Relaxed point defects in Ag2HgGeSe3S (Cm)

Each is one defect in a periodic cell, named by the atoms that it adds and removes. Nearby atoms may have rearranged, and its site needn't be the most stable one. Unless it was free, the lattice is the bulk crystal's, which may come from another functional.

One interstitial H atom (Ag12Ge6HHg6S6Se18, charge +1), loosely relaxed in r2SCAN+rVV10:
49
Lattice="4.0566 -8.2176 -5.9026 4.1651 -8.2176 5.9157 -8.2217 -8.2176 -0.0131" pbc="T T T"
S 3.65 -8.162 -4.461
S -0.121 -12.392 -4.264
H -3.631 -16.273 -3.511
Ge -1.991 -12.319 -3.067
Hg 2.279 -12.346 -3.018
Ge 1.861 -8.185 -2.995
Hg -1.969 -8.258 -2.907
Hg -1.219 -16.512 -2.74
Se -2.377 -14.277 -1.748
Se -2.261 -18.635 -1.591
Se 2.008 -18.302 -1.643
Se 1.999 -14.576 -1.586
Se 6.038 -14.18 -1.6
Se -6.214 -10.058 -1.605
Se 1.851 -10.092 -1.61
Se 1.969 -6.27 -1.623
Se -2.122 -10.512 -1.528
Se -2.11 -5.972 -1.549
Ag -0.305 -14.727 -0.27
Ag -0.16 -18.049 -0.151
Ag -4.332 -5.872 -0.134
Ag -0.138 -1.916 -0.112
Ag 3.934 -18.767 0.045
Ag -4.258 -10.351 0.045
Ag 3.793 -10.433 0.026
Ag -0.085 -6.29 0.03
Ag -0.219 -22.501 0.076
Ag -4.327 -14.17 0.122
Ag 3.969 -14.176 0.063
Ag -0.157 -10.227 0.169
Se 0.361 -20.31 1.288
Se 4.279 -16.459 1.337
Se -3.747 -16.441 1.303
Se 0.368 -12.513 1.289
Se -3.568 -8.11 1.257
Se 0.345 -4.053 1.342
S -0.076 -16.333 1.624
S 4.036 -12.284 1.622
S -4.182 -12.243 1.624
S 0.054 -8.21 1.562
Hg -1.783 -20.476 2.812
Ge -1.761 -8.199 2.827
Ge -1.93 -16.402 2.857
Ge 2.181 -12.354 2.86
Ge -6.03 -12.298 2.854
Hg -1.729 -12.347 2.866
Hg 2.388 -8.211 2.91
Se -2.201 -14.546 4.311
Se 1.95 -10.46 4.29

One interstitial H atom (Ag12Ge6HHg6S6Se18, charge -1), loosely relaxed in r2SCAN+rVV10:
49
Lattice="4.0566 -8.2176 -5.9026 4.1651 -8.2176 5.9157 -8.2217 -8.2176 -0.0131" pbc="T T T"
S -4.063 -16.436 -4.362
S -0.079 -12.207 -4.258
Ge 2.06 -8.196 -3.373
Hg -1.792 -16.381 -3.237
Ge -1.919 -12.275 -3.013
Hg 2.397 -12.097 -3.008
Hg -5.779 -12.37 -2.862
Hg -1.936 -8.205 -2.776
Se 1.856 -18.368 -1.845
Se 1.896 -14.483 -1.83
Se -2.141 -18.617 -1.674
Se -2.052 -14.204 -1.624
Se -6.329 -10.097 -1.595
Se 2.217 -9.967 -1.566
Se 2.161 -6.402 -1.61
Se 6.15 -14.174 -1.491
Se -2.183 -5.911 -1.466
Se -2.127 -10.493 -1.442
Ag 3.871 -18.916 -0.271
Ag 3.893 -13.98 -0.181
Ag 0.002 -6.527 -0.213
Ag -0.135 -18.168 -0.09
Ag 0.071 -10.038 -0.144
Ag -0.036 -14.639 -0.008
Ag -4.113 -14.258 0.033
Ag -4.368 -10.475 0.019
Ag -0.075 -22.67 0.135
Ag 4.096 -10.643 0.105
Ag -4.377 -5.86 0.071
Ag -0.147 -2.019 0.185
H 2.227 -16.445 0.253
Se 3.556 -16.454 0.889
Se -3.673 -8.187 1.148
Se 0.493 -12.33 1.265
Se 0.43 -4.298 1.326
Se 0.417 -20.394 1.361
Se -3.815 -16.515 1.35
S -4.165 -12.348 1.598
S 0.014 -8.245 1.573
S -0.136 -16.445 1.678
S 4.134 -12.458 1.746
Hg -1.687 -12.42 2.703
Ge -1.887 -8.201 2.736
Ge -1.992 -16.443 2.882
Ge -5.991 -12.33 2.878
Ge 2.247 -12.338 2.899
Hg 2.296 -8.17 2.948
Se -2.116 -14.519 4.279
Se 2.076 -10.448 4.359

One interstitial H atom (Ag12Ge6HHg6S6Se18, atomic moments summing to 0.7 μB), relaxed in r2SCAN+rVV10:
49
Lattice="4.0566 -8.2176 -5.9026 4.1651 -8.2176 5.9157 -8.2217 -8.2176 -0.0131" pbc="T T T"
S -0.115 -12.322 -4.312
S 4.038 -8.267 -4.231
Hg -5.9 -12.316 -3.093
Ge -1.972 -12.325 -3.084
Hg 2.265 -12.359 -3.006
Ge 2.182 -8.241 -3.011
Hg -1.905 -16.459 -2.778
Hg -1.571 -8.141 -2.846
Se 6.081 -14.352 -1.691
Se -6.285 -10.101 -1.658
Se 1.907 -18.314 -1.559
Se 1.902 -14.587 -1.566
Se -2.174 -10.454 -1.616
Se 1.89 -10.12 -1.572
Se 1.972 -6.334 -1.601
Se -2.269 -14.105 -1.54
Se -2.074 -5.939 -1.481
Se -2.266 -18.792 -1.448
Ag 3.993 -18.708 -0.053
Ag -0.165 -22.929 -0.038
Ag -0.307 -14.891 -0.047
Ag 3.957 -14.234 0.005
Ag -4.315 -10.498 -0.017
Ag -4.274 -6.027 0.026
Ag -0.218 -1.831 -0.028
Ag -0.204 -18.261 0.055
Ag -0.257 -10.367 0.11
Ag -0.049 -6.373 0.12
Ag -4.471 -14.251 0.222
Ag 3.774 -10.242 0.202
Se -3.03 -16.322 0.968
Se 0.372 -20.61 1.256
Se 4.551 -16.466 1.34
Se 0.392 -12.563 1.347
H 2.655 -9.249 1.276
Se 0.344 -4.085 1.347
Se -3.962 -8.266 1.415
S -0.283 -8.347 1.545
S 4.037 -12.327 1.594
S 0.273 -16.496 1.748
S -4.188 -12.302 1.682
Hg 2.356 -8.044 2.49
Ge -1.648 -16.44 2.878
Ge -6.049 -12.34 2.891
Hg -1.685 -12.28 2.928
Ge 2.215 -12.326 2.908
Ge -2.052 -8.237 2.851
Se 2.007 -10.39 4.236
Se -2.065 -14.578 4.287

One interstitial Cl atom (Ag12ClGe6Hg6S6Se18, charge -1), relaxed in r2SCAN+rVV10:
49
Lattice="4.0566 -8.2176 -5.9026 4.1651 -8.2176 5.9157 -8.2217 -8.2176 -0.0131" pbc="T T T"
S -0.211 -12.359 -4.413
S 4.009 -8.276 -4.435
Hg 2.466 -12.447 -3.411
Ge 2.125 -8.215 -3.248
Ge -1.982 -12.301 -3.071
Hg -5.96 -12.227 -2.964
Hg -1.609 -8.091 -3
Ge 1.861 -16.361 -2.891
Hg -2.047 -16.333 -2.903
Se 1.568 -10.27 -2.244
Se 1.953 -6.359 -1.74
Se -2.328 -18.708 -1.587
Se 1.756 -14.346 -1.627
Se 6.02 -14.223 -1.628
Se -2.077 -10.377 -1.635
Se -2.276 -14.098 -1.504
Se -6.06 -10.02 -1.468
Se -2.029 -5.883 -1.531
Se 1.723 -18.234 -1.41
Ag 3.457 -10.946 -0.562
Ag -0.138 -22.808 -0.111
Ag 3.802 -13.915 -0.077
Ag -0.13 -2.026 -0.054
Ag 3.855 -18.598 0.033
Ag -0.103 -6.746 0.024
Ag -0.278 -14.599 0.065
Ag -4.07 -10.643 0.089
Ag -4.14 -6.151 0.066
Ag -0.442 -18.318 0.18
Ag -4.416 -14.466 0.159
Ag -0.345 -10.028 0.259
Cl 2.168 -8.806 0.487
Se 4.455 -16.243 1.122
Se 0.599 -4.293 1.114
Se 0.311 -20.588 1.346
Se -3.256 -16.599 1.4
Se 0.342 -12.328 1.393
Se -3.989 -8.333 1.453
S 4.03 -12.099 1.6
S 0.216 -16.411 1.666
S -4.084 -12.497 1.689
S -0.304 -8.217 1.984
Ge -5.976 -12.329 2.844
Ge 2.218 -12.226 2.887
Ge -1.582 -16.358 2.978
Hg -1.69 -12.113 3.033
Hg 2.917 -8.161 3.042
Se 1.967 -10.346 4.317
Se -1.967 -14.47 4.354

One interstitial Cl atom (Ag12ClGe6Hg6S6Se18, charge +1), loosely relaxed in r2SCAN+rVV10:
49
Lattice="4.0566 -8.2176 -5.9026 4.1651 -8.2176 5.9157 -8.2217 -8.2176 -0.0131" pbc="T T T"
S 3.986 -8.501 -4.351
S -0.134 -12.367 -4.341
Hg 2.248 -12.165 -3.081
Ge 2.197 -8.215 -3.053
Hg -1.963 -16.218 -3.033
Ge -1.939 -12.279 -3.035
Hg -5.907 -12.168 -2.999
Hg -1.637 -8.123 -2.936
Se 1.916 -14.522 -1.696
Se -2.186 -18.54 -1.622
Se 1.972 -18.293 -1.603
Se -2.077 -10.405 -1.586
Se -6.398 -10.009 -1.571
Se 2.152 -6.311 -1.638
Se -2.187 -14.101 -1.515
Se 1.903 -10.043 -1.546
Se -2.175 -5.995 -1.458
Se 6.373 -13.921 -1.373
Ag 3.979 -14.155 -0.186
Ag 3.907 -10.961 -0.183
Ag -4.313 -10.586 -0.206
Ag 0.022 -6.487 -0.196
Ag -0.163 -18.371 -0.055
Ag -0.171 -14.969 -0.122
Ag -4.434 -6.069 0.011
Ag -0.443 -2.233 -0.013
Ag 3.891 -18.591 0.141
Ag 0.257 -22.96 0.182
Ag -0.144 -10.451 0.156
Ag -4.315 -14.317 0.256
Se -3.24 -16.55 0.991
Se 0.373 -20.596 1.349
Se 4.537 -16.348 1.317
Se 0.411 -12.673 1.29
Se -3.941 -8.335 1.279
Se 0.384 -4.319 1.39
S -0.303 -8.34 1.49
S -4.153 -12.271 1.586
S 0.191 -16.606 1.669
S 4.058 -12.494 1.709
Cl 3.304 -9.163 2.424
Ge -1.694 -16.445 2.832
Hg -1.699 -12.183 2.77
Ge -2.148 -8.218 2.812
Ge 2.168 -12.426 2.904
Ge -5.976 -12.165 2.854
Hg 1.208 -7.369 3.101
Se -2.102 -14.504 4.125
Se 1.817 -10.476 4.212

One interstitial Cl atom (Ag12ClGe6Hg6S6Se18, atomic moments summing to 0.8 μB), relaxed in r2SCAN+rVV10:
49
Lattice="4.0566 -8.2176 -5.9026 4.1651 -8.2176 5.9157 -8.2217 -8.2176 -0.0131" pbc="T T T"
S 3.994 -8.347 -4.459
S -0.251 -12.325 -4.45
Hg 2.154 -12.374 -3.327
Ge 2.177 -8.26 -3.175
Ge -1.987 -12.225 -3.051
Hg -2.06 -16.205 -2.995
Hg -5.949 -12.268 -2.996
Hg -1.414 -8.046 -2.537
Se 1.865 -10.189 -1.834
Se -2.154 -18.667 -1.731
Se 2.192 -6.401 -1.694
Se 1.819 -18.311 -1.581
Se 1.731 -14.518 -1.636
Se -6.248 -10.042 -1.57
Se -2.238 -14.034 -1.526
Se -1.964 -10.437 -1.462
Se 6.113 -14.026 -1.39
Se -2.119 -5.787 -1.31
Ag 3.888 -10.85 -0.301
Ag 0.085 -6.76 -0.242
Ag 3.756 -14.004 -0.117
Ag -4.21 -10.692 -0.097
Ag -0.282 -15.064 -0.01
Ag -4.457 -6.149 0.039
Ag 0.012 -22.713 0.119
Ag 3.786 -18.458 0.114
Ag -0.235 -18.052 0.088
Ag -0.153 -2.218 0.094
Ag 0.093 -10.208 0.232
Ag -4.346 -14.704 0.353
Se -2.474 -16.53 0.783
Cl 2.749 -8.733 1.178
Se 0.328 -20.408 1.324
Se 4.434 -16.257 1.329
Se 0.369 -12.543 1.346
Se -4.009 -8.379 1.327
Se 0.36 -4.467 1.26
S -4.207 -12.539 1.539
S 4.019 -12.307 1.7
S -0.33 -8.243 1.716
S 0.527 -16.451 1.961
Ge -6.052 -12.342 2.776
Hg -1.786 -12.204 2.808
Ge -1.492 -16.43 2.927
Ge 2.155 -12.302 2.922
Ge -2.212 -8.213 2.859
Hg 1.651 -8.106 3.497
Se -2.141 -14.528 4.178
Se 1.92 -10.494 4.472

One interstitial Li atom (Ag12Ge6Hg6LiS6Se18, charge +1), loosely relaxed in r2SCAN+rVV10:
49
Lattice="4.0566 -8.2176 -5.9026 4.1651 -8.2176 5.9157 -8.2217 -8.2176 -0.0131" pbc="T T T"
S -0.079 -12.312 -4.281
S 3.992 -8.255 -4.286
Ge -1.934 -12.326 -3.058
Ge 2.14 -8.222 -3.052
Hg -1.809 -16.405 -3.039
Hg -5.708 -12.417 -2.969
Hg 2.333 -12.301 -3.017
Hg -1.765 -8.226 -3.042
Se -2.172 -18.643 -1.613
Se 1.957 -18.295 -1.578
Se 1.945 -14.54 -1.612
Se -2.183 -14.195 -1.608
Se -2.208 -10.442 -1.641
Se -6.202 -10.074 -1.619
Se 1.909 -10.089 -1.599
Se 1.902 -6.34 -1.602
Se -2.222 -6.021 -1.599
Se 6.074 -14.121 -1.532
Ag -0.139 -22.844 0.014
Ag -0.186 -18.287 -0.012
Ag -0.18 -14.63 -0.043
Ag -4.321 -14.2 -0.035
Ag 3.929 -14.113 -0.003
Ag 3.917 -10.553 -0.047
Ag -0.229 -10.114 -0.027
Ag -0.228 -6.353 -0.005
Ag -4.302 -5.965 0.043
Ag -0.177 -1.889 -0.026
Ag 3.92 -18.647 0.067
Ag -4.236 -10.523 0.06
Se 0.426 -20.549 1.273
Se -3.766 -16.475 1.346
Se 4.492 -16.382 1.294
Se 0.313 -12.366 1.264
Se -3.747 -8.231 1.308
Se 0.372 -4.125 1.301
S -0.035 -16.443 1.607
S -4.168 -12.391 1.628
S -0.102 -8.237 1.565
S 4.009 -12.326 1.713
Ge -6.028 -12.292 2.842
Ge -1.863 -16.367 2.854
Ge 2.076 -12.385 2.859
Hg -1.762 -12.275 2.88
Li 4.164 -10.301 2.898
Ge -1.922 -8.208 2.864
Hg 2.201 -8.043 2.853
Se -2.099 -14.519 4.307
Se 1.968 -10.428 4.255

One interstitial Li atom (Ag12Ge6Hg6LiS6Se18, charge -1), loosely relaxed in r2SCAN+rVV10:
49
Lattice="4.0566 -8.2176 -5.9026 4.1651 -8.2176 5.9157 -8.2217 -8.2176 -0.0131" pbc="T T T"
S -0.173 -12.358 -4.322
S 3.906 -8.208 -4.29
Ge 1.639 -16.432 -3.13
Hg 2.181 -12.375 -3.05
Ge -2 -12.301 -3.032
Ge 2.078 -8.217 -3.027
Hg -2.245 -16.486 -2.67
Hg -1.685 -8.092 -2.628
Se 6.08 -14.377 -1.734
Se -6.244 -10.081 -1.661
Se 1.975 -18.233 -1.554
Se 1.949 -14.593 -1.596
Se 1.965 -10.115 -1.599
Se 2.027 -6.308 -1.617
Se -2.202 -14.096 -1.48
Se -2.028 -10.485 -1.472
Se -2.144 -18.812 -1.392
Se -1.997 -5.836 -1.296
Ag -4.251 -10.517 -0.058
Ag -4.31 -6.041 -0.051
Ag -0.185 -1.752 -0.114
Ag -0.243 -22.767 -0.004
Ag 4.147 -18.681 0.016
Ag -0.14 -14.816 -0.03
Ag 4.121 -14.123 -0.027
Ag -0.051 -18.129 0.091
Ag -4.328 -14.318 0.213
Ag 3.871 -10.398 0.168
Ag -0.001 -10.267 0.207
Ag 0.155 -6.275 0.228
Se -2.938 -16.458 0.881
Se 0.354 -20.517 1.302
Se 4.387 -16.403 1.422
Se -4.336 -8.269 1.421
Se 0.333 -3.961 1.388
Se 0.287 -12.513 1.455
Hg 2.292 -8.254 1.473
S -4.245 -12.321 1.649
S -0.558 -8.248 1.584
S 3.929 -12.345 1.69
S 0.331 -16.403 1.839
Hg -1.815 -20.521 2.814
Ge -1.67 -16.416 2.835
Ge -6.082 -12.36 2.931
Hg -1.899 -12.253 2.947
Ge 2.103 -12.306 2.991
Li 0.438 -8.212 3.786
Se 2.02 -10.268 4.176
Se -2.151 -14.579 4.278

One interstitial C atom (Ag12CGe6Hg6S6Se18, charge +2), loosely relaxed in r2SCAN+rVV10:
49
Lattice="4.0566 -8.2176 -5.9026 4.1651 -8.2176 5.9157 -8.2217 -8.2176 -0.0131" pbc="T T T"
S -3.537 -17.096 -4.484
S -0.181 -12.47 -4.257
C 3.399 -7.997 -4.26
Ge 1.799 -8.046 -3.076
Ge -2.039 -12.281 -3.039
Hg 2.116 -12.129 -2.973
Hg -1.22 -15.977 -2.784
Se -2.086 -18.475 -1.73
Se -2.138 -10.371 -1.656
Se 1.864 -6.146 -1.704
Se 2.039 -14.462 -1.606
Se -5.985 -10.025 -1.602
Se 1.867 -9.903 -1.595
Se -2.13 -5.911 -1.577
Se 1.93 -18.194 -1.521
Se -2.364 -14.095 -1.486
Se 6.192 -14.106 -1.359
Ag 0.079 -2.497 -0.369
Ag 3.983 -10.524 -0.264
Ag -0.147 -14.612 -0.199
Ag -4.327 -5.985 -0.132
Ag 0.093 -23.182 0.045
Ag 3.913 -18.885 0.008
Ag -0.133 -6.401 0.004
Ag -0.255 -18.477 0.127
Ag -4.554 -14.472 0.131
Ag 3.967 -14.193 0.105
Ag -0.216 -10.184 0.091
Ag -4.034 -10.477 0.16
Se 0.335 -20.726 1.27
Se 4.23 -16.508 1.274
Se 0.308 -12.427 1.328
Se -3.553 -8.174 1.287
Se -3.859 -16.624 1.383
S -0.185 -16.413 1.514
Se 0.314 -4.246 1.534
S -4.213 -12.457 1.579
S 3.977 -12.21 1.553
S 0.062 -8.243 1.629
Hg -1.875 -20.336 2.689
Ge -1.989 -16.378 2.83
Hg 2.077 -16.299 2.832
Hg -1.836 -12.036 2.797
Ge -5.96 -12.278 2.945
Ge 2.155 -12.26 2.857
Ge -1.759 -8.142 2.894
Hg 2.325 -8.075 3.041
Se -2.156 -14.439 4.209
Se 1.99 -10.423 4.362

One interstitial C atom (Ag12CGe6Hg6S6Se18, charge +4), loosely relaxed in r2SCAN+rVV10:
49
Lattice="4.0566 -8.2176 -5.9026 4.1651 -8.2176 5.9157 -8.2217 -8.2176 -0.0131" pbc="T T T"
S 3.93 -8.366 -4.374
S -0.031 -12.593 -3.702
Hg -1.913 -16.285 -3.088
Hg -5.83 -12.203 -3.054
Ge 2.154 -8.265 -3.035
Ge -2.095 -12.354 -2.859
Hg -1.929 -8.262 -2.935
Hg 2.609 -12.25 -2.604
Se 2.418 -18.271 -1.872
Se 1.867 -6.279 -1.762
Se -1.811 -18.498 -1.555
Se -6.48 -10.127 -1.592
Se -2.245 -5.875 -1.644
Se 2.025 -14.612 -1.516
Se -2.389 -14.255 -1.473
Se 6.099 -13.994 -1.512
Se -2.257 -10.436 -1.467
Se 2.014 -9.998 -1.414
Ag -0.6 -1.898 -0.214
Ag -0.239 -14.729 -0.141
Ag 4.213 -10.577 -0.139
Ag -0.155 -5.949 -0.121
Ag -0.137 -22.865 0.032
Ag 0.301 -18.326 0.012
Ag -4.461 -10.308 -0.002
Ag -0.209 -9.968 0.047
Ag 4.042 -14.368 0.131
Ag -4.556 -14.293 0.07
Ag -4.175 -5.637 0.117
Ag 4.224 -19.13 0.602
Se 0.199 -12.357 1.066
Se -3.83 -8.055 1.213
Se 0.433 -20.585 1.307
Se -3.722 -16.526 1.256
Se 4.385 -16.634 1.397
S -0.031 -7.93 1.379
Se 0.338 -3.901 1.408
S -4.229 -12.267 1.493
S -0.059 -16.448 1.619
S 3.989 -12.349 1.575
Hg -1.933 -12.825 2.507
Ge 2.033 -12.475 2.562
Ge -1.864 -7.936 2.605
Hg 2.416 -7.528 2.553
Ge -1.925 -16.479 2.871
Ge -5.979 -12.127 2.888
Se 1.737 -10.12 3.804
Se -2.047 -14.619 4.371
C 0.064 -10.327 4.559

One interstitial C atom (Ag12CGe6Hg6S6Se18), loosely relaxed in r2SCAN+rVV10:
49
Lattice="4.0566 -8.2176 -5.9026 4.1651 -8.2176 5.9157 -8.2217 -8.2176 -0.0131" pbc="T T T"
S -0.204 -12.205 -4.326
C 3.721 -8.283 -4.128
Hg -2.59 -16.164 -3.158
Hg 2.036 -12.396 -2.953
Ge 2.081 -8.337 -2.998
Ge -1.961 -12.331 -2.941
Hg 2.008 -4.19 -2.793
Se -2.039 -18.546 -1.692
Se 6.184 -14.094 -1.68
Se 2.017 -18.374 -1.566
Se -2.14 -6.028 -1.572
Se 2.024 -14.606 -1.475
Se -1.815 -14.227 -1.523
Se -2.142 -10.455 -1.508
Se 2.025 -10.161 -1.491
Se -6.329 -10.094 -1.523
Se 2.147 -6.489 -1.471
Ag 0.326 -21.915 -0.666
Ag 4.151 -14.121 -0.072
Ag -0.066 -6.478 -0.126
Ag -0.08 -18.82 -0.004
Ag 4.074 -18.501 -0.006
Ag -3.917 -14.225 -0.024
Ag 4.183 -10.514 -0.021
Ag -4.269 -10.255 0.005
Ag -0.116 -9.991 0.043
S 7.627 -16.067 0.199
Ag 0.079 -14.724 0.3
Ag -4.074 -6.053 0.254
Ag -0.151 -1.968 0.316
Se 0.373 -12.318 1.284
Se -3.825 -16.462 1.378
Se 4.375 -16.347 1.431
Se 0.22 -4.203 1.386
S -4.269 -12.284 1.469
Se 0.242 -20.808 1.643
S -0.146 -16.789 1.557
S 4.018 -12.345 1.64
Se -3.994 -8.23 1.604
S -0.169 -8.172 1.679
Hg -1.926 -12.223 2.646
Ge -6.083 -12.203 2.8
Ge -1.956 -16.499 2.856
Hg 2.162 -16.491 2.862
Ge 2.152 -12.374 2.885
Hg 2.184 -8.26 2.877
Ge -2.042 -8.234 2.938
Se -1.611 -14.514 4.098
Se 2.103 -10.507 4.338

One interstitial C atom (Ag12CGe6Hg6S6Se18, charge +1, atomic moments summing to 0.7 μB), loosely relaxed in r2SCAN+rVV10:
49
Lattice="4.0566 -8.2176 -5.9026 4.1651 -8.2176 5.9157 -8.2217 -8.2176 -0.0131" pbc="T T T"
S -0.141 -12.441 -4.27
C 3.512 -8.002 -4.3
S -3.522 -17.297 -4.22
Ge -1.997 -12.292 -3.057
Ge 1.925 -8.118 -3.123
Hg 2.245 -12.2 -3.023
Hg -1.943 -8.102 -2.96
Hg -1.267 -16.201 -2.675
Se 1.894 -6.229 -1.695
Se -2.066 -18.591 -1.574
Se 1.991 -18.277 -1.62
Se 2.029 -14.51 -1.628
Se -2.358 -14.124 -1.564
Se -2.149 -10.417 -1.617
Se -6.078 -10.022 -1.598
Se 1.889 -9.991 -1.637
Se 6.083 -14.111 -1.522
Se -2.213 -5.879 -1.539
Ag -0.073 -2.256 -0.305
Ag -0.188 -14.662 -0.23
Ag 3.923 -10.535 -0.168
Ag -0.184 -6.476 -0.083
Ag -4.464 -5.933 -0.126
Ag 3.944 -18.827 0.015
Ag -0.066 -18.221 0.068
Ag -4.488 -14.349 0.121
Ag 3.95 -14.196 0.066
Ag -4.136 -10.387 0.128
Ag -0.172 -10.198 0.06
Ag -0.282 -22.866 0.249
Se 0.344 -20.536 1.281
Se -3.767 -16.557 1.301
Se 4.261 -16.485 1.293
Se 0.321 -12.442 1.301
Se -3.588 -8.125 1.3
Se 0.344 -4.249 1.377
S -0.094 -16.312 1.612
S -4.197 -12.362 1.571
S 4.002 -12.265 1.592
S 0.052 -8.252 1.581
Hg -1.831 -20.403 2.79
Ge -1.952 -16.367 2.84
Ge 2.152 -12.28 2.839
Ge -1.767 -8.181 2.846
Ge -5.995 -12.265 2.874
Hg -1.789 -12.3 2.875
Hg 2.388 -8.056 2.911
Se -2.311 -14.524 4.282
Se 1.944 -10.376 4.256

One interstitial C atom (Ag12CGe6Hg6S6Se18, charge +3, atomic moments summing to 0.7 μB), loosely relaxed in r2SCAN+rVV10:
49
Lattice="4.0566 -8.2176 -5.9026 4.1651 -8.2176 5.9157 -8.2217 -8.2176 -0.0131" pbc="T T T"
S 3.907 -8.37 -4.374
S -0.031 -12.642 -3.695
Hg -1.935 -16.263 -3.103
Hg -5.832 -12.171 -3.064
Ge 2.143 -8.243 -3.017
Hg -1.935 -8.218 -2.9
Ge -2.073 -12.341 -2.845
Hg 2.577 -12.224 -2.602
Se 1.876 -6.248 -1.763
Se -6.503 -10.098 -1.594
Se -2.224 -5.85 -1.61
Se -1.783 -18.481 -1.545
Se 2.051 -14.606 -1.527
Se -2.389 -14.241 -1.463
Se 6.115 -13.998 -1.512
Se -2.253 -10.423 -1.457
Se 2.05 -9.96 -1.38
Ag -0.225 -14.788 -0.185
Ag -0.655 -1.877 -0.245
Ag 4.259 -10.615 -0.144
Ag -0.13 -5.891 -0.083
Ag 0.37 -18.293 -0.012
Ag -4.479 -10.348 -0.03
Ag -0.19 -10.017 0.038
Ag -0.13 -22.839 0.069
Ag 4.078 -14.443 0.121
Ag -4.565 -14.314 0.091
Ag -4.24 -5.674 0.088
Ag 4.223 -19.176 0.597
Se 0.231 -12.396 1.068
Se -3.836 -8.098 1.221
Se 0.454 -20.555 1.319
Se -3.737 -16.548 1.267
S -0.057 -7.939 1.342
Se 4.38 -16.664 1.438
Se 0.353 -3.843 1.44
S -4.234 -12.276 1.503
S -0.061 -16.445 1.64
S 3.996 -12.39 1.56
Hg -1.917 -12.786 2.491
Hg 2.348 -7.519 2.506
Ge 2.055 -12.472 2.578
Ge -1.873 -7.951 2.601
Ge -1.941 -16.455 2.867
Ge -5.973 -12.119 2.913
Se 1.714 -10.115 3.764
Se -1.646 -10.047 4.002
Se -2.081 -14.587 4.355
C 0.05 -10.384 4.549

One interstitial P atom (Ag12Ge6Hg6PS6Se18, charge -3), loosely relaxed in r2SCAN+rVV10:
49
Lattice="4.0566 -8.2176 -5.9026 4.1651 -8.2176 5.9157 -8.2217 -8.2176 -0.0131" pbc="T T T"
S 3.84 -8.379 -4.278
S -0.165 -12.285 -4.218
Hg 2.241 -12.013 -3.113
Hg -1.982 -16.453 -3.05
Ge -2.021 -12.403 -2.967
Ge 1.997 -8.08 -3.029
Hg -2.519 -8.03 -2.606
Se 2.011 -5.903 -2.168
Se 2.128 -14.461 -1.836
Se -2.032 -18.677 -1.522
Se -2.262 -14.283 -1.503
Se -2.074 -10.608 -1.457
Se 2.014 -9.947 -1.511
Se 5.878 -14.172 -1.425
Se -1.94 -5.677 -1.256
Se -6.302 -9.85 -1.146
Ag 0.412 -19.093 -0.504
Ag -0.034 -14.768 -0.369
Ag 0.422 -6.438 -0.257
Ag -4.737 -14.462 -0.156
Ag -0.292 -22.946 0.012
Ag -4.227 -10.807 -0.028
Ag 3.733 -18.581 0.135
Ag -0.017 -10.447 0.13
Ag 4.033 -10.16 0.131
Ag -4.226 -5.942 0.084
Ag -0.443 -2.084 0.059
Ag 3.763 -14.387 0.272
S 0.763 -16.83 0.832
P -1.299 -16.861 1.251
Se -3.889 -8.315 1.259
S -0.158 -8.243 1.326
Se 0.41 -12.682 1.356
Se 0.37 -4.239 1.359
Se 0.282 -20.73 1.488
Se -4.011 -16.222 1.518
S -4.304 -12.565 1.634
S 3.896 -12.241 1.591
Se 4.115 -16.503 1.717
Hg -1.984 -19.181 2.19
Hg -1.899 -12.639 2.595
Ge -1.963 -8.141 2.639
Hg 2.055 -8.117 2.819
Ge -6.092 -12.35 2.964
Ge 2.154 -12.259 2.984
Ge -0.985 -16.325 3.562
Se -1.738 -10.189 3.819
Se 1.802 -10.328 4.327
Se -2.142 -14.418 4.496

One interstitial P atom (Ag12Ge6Hg6PS6Se18, charge -1), loosely relaxed in r2SCAN+rVV10:
49
Lattice="4.0566 -8.2176 -5.9026 4.1651 -8.2176 5.9157 -8.2217 -8.2176 -0.0131" pbc="T T T"
S 4.007 -8.305 -4.479
S -0.2 -12.466 -4.365
Hg 2.285 -12.398 -3.362
Ge 2.178 -8.168 -3.211
Hg -1.975 -16.527 -3.079
Ge -1.982 -12.396 -3.008
Hg -1.496 -8.217 -2.765
Se 1.888 -6.114 -2.137
Se 1.837 -10.167 -1.956
Se -2.199 -18.81 -1.662
Se 1.854 -14.465 -1.658
Se -2.159 -14.312 -1.567
Se 1.842 -18.194 -1.514
Se -1.95 -10.565 -1.486
Se 6.094 -14.228 -1.415
Se -1.971 -5.962 -1.381
Se -5.99 -9.871 -1.295
Ag -4.516 -13.955 -0.396
Ag 3.671 -10.752 -0.272
Ag 0.352 -6.911 -0.228
Ag 3.872 -18.79 -0.022
Ag -0.266 -17.768 -0.025
Ag 3.838 -14.287 -0.014
Ag -4.232 -6.223 0.001
Ag -0.17 -14.661 0.094
Ag -4.026 -10.898 0.07
Ag 0.137 -10.008 0.052
Ag 0.015 -2.189 0.081
Ag -0.104 -22.56 0.248
Se 3.47 -8.236 0.901
P -2.577 -17.044 1.094
Se 4.464 -16.519 1.229
Se 0.459 -4.488 1.212
Se -3.832 -8.447 1.315
Se 0.373 -20.308 1.379
Se 0.334 -12.323 1.393
S 3.913 -12.375 1.569
S -4.129 -12.694 1.695
S -0.089 -8.266 1.786
S 0.372 -16.272 1.928
Hg -2.048 -19.443 2.271
Ge -6.034 -12.491 2.838
Ge -2.037 -8.158 2.846
Ge 2.156 -12.401 2.944
Ge -1.585 -16.297 3.05
Hg -1.739 -12.15 2.991
Hg 2.259 -8.297 3.215
Se -2.131 -14.404 4.353
Se 2.073 -10.582 4.482
